Relaxed structures: Imm2 Cu2SnTe3(010) on Fm-3m TiC(100)

5 cells of Cu2SnTe3(010) on 14 of TiC(100), with [001] along [011]; the film is strained by +1.3% and −1.5% in the plane and +0.0% along its normal. The learned potential PET-MAD placed the film on the substrate, for up to three pairs of terminations. DFT then relaxed up to 6 Å on each side of the interface, with the rest of the substrate held and the rest of the film rigid, and the same atoms of each slab alone.

The interface (84 C, 20 Cu, 10 Sn, 30 Te and 84 Ti atoms), relaxed in r2SCAN+rVV10:
228
Lattice="6.1178 0 0 0 21.4123 0 0 0 38.4" pbc="T T F"
C 3.058 0 7.065
C 6.117 0 7.065
C 3.058 3.059 7.065
C 6.117 3.059 7.065
C 3.058 6.118 7.065
C 6.117 6.118 7.065
C 3.058 9.177 7.065
C 6.117 9.177 7.065
C 3.058 12.236 7.065
C 6.117 12.236 7.065
C 3.058 15.294 7.065
C 6.117 15.294 7.065
C 3.058 18.353 7.065
C 6.117 18.353 7.065
Ti 1.528 1.53 7.166
Ti 4.587 1.53 7.166
Ti 1.528 4.589 7.166
Ti 4.587 4.589 7.166
Ti 1.528 7.648 7.166
Ti 4.587 7.648 7.166
Ti 1.528 10.707 7.166
Ti 4.587 10.707 7.166
Ti 1.528 13.766 7.166
Ti 4.587 13.766 7.166
Ti 1.528 16.825 7.166
Ti 4.587 16.825 7.166
Ti 1.528 19.884 7.166
Ti 4.587 19.884 7.166
C 1.528 1.529 9.239
C 4.587 1.529 9.239
C 1.528 4.588 9.239
C 4.587 4.588 9.239
C 1.528 7.647 9.239
C 4.587 7.647 9.239
C 1.528 10.706 9.239
C 4.587 10.706 9.239
C 1.528 13.764 9.239
C 4.587 13.764 9.239
C 1.528 16.823 9.239
C 4.587 16.823 9.239
C 1.528 19.882 9.239
C 4.587 19.882 9.239
Ti 3.058 0.002 9.255
Ti 6.117 0.002 9.255
Ti 3.058 3.061 9.255
Ti 6.117 3.061 9.255
Ti 3.058 6.12 9.255
Ti 6.117 6.12 9.255
Ti 3.058 9.178 9.255
Ti 6.117 9.178 9.255
Ti 3.058 12.237 9.255
Ti 6.117 12.237 9.255
Ti 3.058 15.296 9.255
Ti 6.117 15.296 9.255
Ti 3.058 18.355 9.255
Ti 6.117 18.355 9.255
C 0 -0.001 11.392
C 3.059 -0.001 11.392
Ti 1.528 1.532 11.399
Ti 4.587 1.532 11.399
C 0 3.058 11.392
C 3.059 3.058 11.392
Ti 1.528 4.591 11.399
Ti 4.587 4.591 11.399
C 0 6.117 11.392
C 3.059 6.117 11.392
Ti 1.528 7.649 11.399
Ti 4.587 7.649 11.399
C 0 9.176 11.392
C 3.059 9.176 11.392
Ti 1.528 10.708 11.399
Ti 4.587 10.708 11.399
C 0 12.235 11.392
C 3.059 12.235 11.392
Ti 1.528 13.767 11.399
Ti 4.587 13.767 11.399
C 0 15.294 11.392
C 3.059 15.294 11.392
Ti 1.528 16.826 11.399
Ti 4.587 16.826 11.399
C 0 18.353 11.392
C 3.059 18.353 11.392
Ti 1.528 19.885 11.399
Ti 4.587 19.885 11.399
Ti 0.003 3.057 13.547
Ti 0.002 6.12 13.544
Ti 3.057 6.123 13.549
Ti 0.001 9.177 13.55
Ti 3.055 9.177 13.548
Ti 0.002 12.235 13.544
Ti 3.057 12.231 13.549
Ti 0.003 15.298 13.547
C 1.53 1.528 13.577
C 4.588 1.526 13.563
Ti 3.057 3.053 13.55
C 1.528 4.59 13.555
C 4.59 4.59 13.56
C 1.531 7.65 13.569
C 4.588 7.651 13.559
C 1.531 10.705 13.569
C 4.588 10.704 13.559
C 1.528 13.765 13.555
C 4.59 13.765 13.56
Ti 3.057 15.301 13.55
C 1.53 16.827 13.577
C 4.588 16.828 13.563
Ti 0 18.358 13.557
Ti 3.055 18.359 13.559
C 1.529 19.884 13.579
C 4.587 19.884 13.575
Ti 0 21.409 13.557
Ti 3.055 21.408 13.559
C 0.002 0.002 15.749
Ti 1.529 1.524 15.708
Ti 4.593 1.522 15.691
C 0.004 3.058 15.727
C 3.057 3.06 15.718
Ti 1.53 4.593 15.688
Ti 4.588 4.591 15.663
C 0.001 6.126 15.719
C 3.057 6.124 15.718
Ti 1.528 7.658 15.704
Ti 4.594 7.659 15.686
C 0.003 9.177 15.735
C 3.056 9.177 15.742
Ti 1.528 10.696 15.704
Ti 4.594 10.696 15.686
C 0.001 12.228 15.719
C 3.058 12.23 15.718
Ti 1.53 13.761 15.688
Ti 4.589 13.763 15.662
C 0.004 15.296 15.727
C 3.057 15.294 15.717
Ti 1.529 16.83 15.707
Ti 4.593 16.832 15.69
C 0.002 18.352 15.749
Ti 1.519 19.883 15.735
Ti 4.591 19.883 15.713
C 3.05 0.001 15.756
C 3.05 18.353 15.755
Ti 3.073 0.012 17.827
Ti 3.101 3.067 17.779
Ti 6.084 3.071 17.793
C 1.539 4.605 17.79
Ti 3.095 6.131 17.787
Ti 6.076 6.125 17.779
Ti 3.079 9.177 17.817
Ti 3.095 12.223 17.788
Ti 6.076 12.229 17.779
C 1.539 13.749 17.79
Ti 3.102 15.287 17.779
Ti 6.084 15.284 17.793
Ti 3.073 18.342 17.827
Ti 6.076 0.01 17.863
C 4.579 1.557 17.862
C 4.589 4.596 17.865
C 4.586 7.633 17.868
C 1.552 7.652 17.939
Ti 6.093 9.177 17.876
C 1.552 10.701 17.939
C 4.586 10.72 17.868
C 4.59 13.758 17.865
C 4.579 16.797 17.86
Ti 6.076 18.344 17.862
C 4.575 19.883 17.896
C 1.556 1.555 17.976
C 1.556 16.799 17.976
C 1.537 19.883 17.959
Cu 1.717 2.049 19.924
Te 1.341 4.708 19.922
Cu 1.593 7.385 19.903
Cu 1.595 10.969 19.903
Te 1.348 13.644 19.922
Cu 1.729 16.308 19.925
Cu 1.308 19.871 19.897
Te 6.03 0.481 20.75
Te 6.021 17.857 20.744
Te 6.078 9.178 20.758
Sn 4.723 4.871 22.114
Sn 4.724 13.483 22.113
Te 2.323 19.881 22.369
Te 2.7 2.698 22.477
Te 2.611 6.952 22.462
Te 2.611 11.402 22.463
Te 2.704 15.66 22.477
Sn 4.273 9.177 22.803
Sn 4.297 0.454 22.882
Sn 4.301 17.904 22.886
Cu 1.271 2.829 24.659
Cu 1.234 6.981 24.688
Cu 1.234 11.372 24.689
Cu 1.272 15.523 24.657
Cu 1.207 19.883 24.727
Te 5.87 4.889 24.751
Te 5.87 13.464 24.75
Te 6.032 9.176 24.936
Te 6.06 0.655 24.988
Te 6.063 17.697 24.991
Te 2.913 2.753 26.645
Te 2.913 7.035 26.645
Te 2.913 11.318 26.645
Te 2.913 15.6 26.645
Te 2.913 19.883 26.645
Cu 4.292 0.61 26.763
Cu 4.292 4.893 26.763
Cu 4.292 9.175 26.763
Cu 4.292 13.457 26.763
Cu 4.292 17.74 26.763
Te 5.669 0.612 28.942
Te 5.669 4.894 28.942
Te 5.669 9.177 28.942
Te 5.669 13.459 28.942
Te 5.669 17.742 28.942
Sn 1.418 2.752 29
Sn 1.418 7.035 29
Sn 1.418 11.317 29
Sn 1.418 15.6 29
Sn 1.418 19.882 29
Cu 3.833 0.606 30.662
Cu 3.833 4.888 30.662
Cu 3.833 9.171 30.662
Cu 3.833 13.453 30.662
Cu 3.833 17.736 30.662
Te 2.743 2.749 31.401
Te 2.743 7.032 31.401
Te 2.743 11.315 31.401
Te 2.743 15.597 31.401
Te 2.743 19.879 31.401

The strained slab of Imm2 Cu2SnTe3(010) alone (20 Cu, 10 Sn and 30 Te atoms), relaxed in r2SCAN+rVV10:
60
Lattice="6.1178 0 0 0 21.4123 0 0 0 25.6" pbc="T T F"
Te 5.805 0.608 7.159
Te 5.805 4.89 7.159
Te 5.805 9.173 7.159
Te 5.805 13.455 7.159
Te 5.805 17.738 7.159
Cu 0.759 2.749 7.906
Cu 0.759 7.032 7.906
Cu 0.759 11.314 7.906
Cu 0.759 15.597 7.906
Cu 0.759 19.879 7.906
Sn 4.461 0.609 9.55
Te 2.584 2.75 9.62
Sn 4.461 4.892 9.55
Te 2.584 7.033 9.62
Sn 4.461 9.174 9.55
Te 2.584 11.315 9.62
Sn 4.461 13.457 9.55
Te 2.584 15.598 9.62
Sn 4.461 17.739 9.55
Te 2.584 19.88 9.62
Cu 1.211 2.75 11.794
Cu 1.211 7.033 11.794
Cu 1.211 11.315 11.794
Cu 1.211 15.598 11.794
Cu 1.211 19.88 11.794
Te 5.954 0.609 11.901
Te 5.954 4.892 11.901
Te 5.954 9.174 11.901
Te 5.954 13.457 11.901
Te 5.954 17.739 11.901
Te 2.897 2.749 13.714
Te 2.897 7.032 13.714
Te 2.897 11.314 13.714
Te 2.897 15.597 13.714
Te 2.897 19.879 13.714
Cu 4.276 0.607 13.833
Cu 4.276 4.889 13.833
Cu 4.276 9.172 13.833
Cu 4.276 13.454 13.833
Cu 4.276 17.736 13.833
Te 5.653 0.609 16.012
Te 5.653 4.891 16.012
Te 5.653 9.174 16.012
Te 5.653 13.456 16.012
Te 5.653 17.738 16.012
Sn 1.402 2.749 16.07
Sn 1.402 7.031 16.07
Sn 1.402 11.314 16.07
Sn 1.402 15.596 16.07
Sn 1.402 19.879 16.07
Cu 3.816 0.603 17.731
Cu 3.816 4.885 17.731
Cu 3.816 9.168 17.731
Cu 3.816 13.45 17.731
Cu 3.816 17.732 17.731
Te 2.727 2.746 18.471
Te 2.727 7.029 18.471
Te 2.727 11.311 18.471
Te 2.727 15.593 18.471
Te 2.727 19.876 18.471
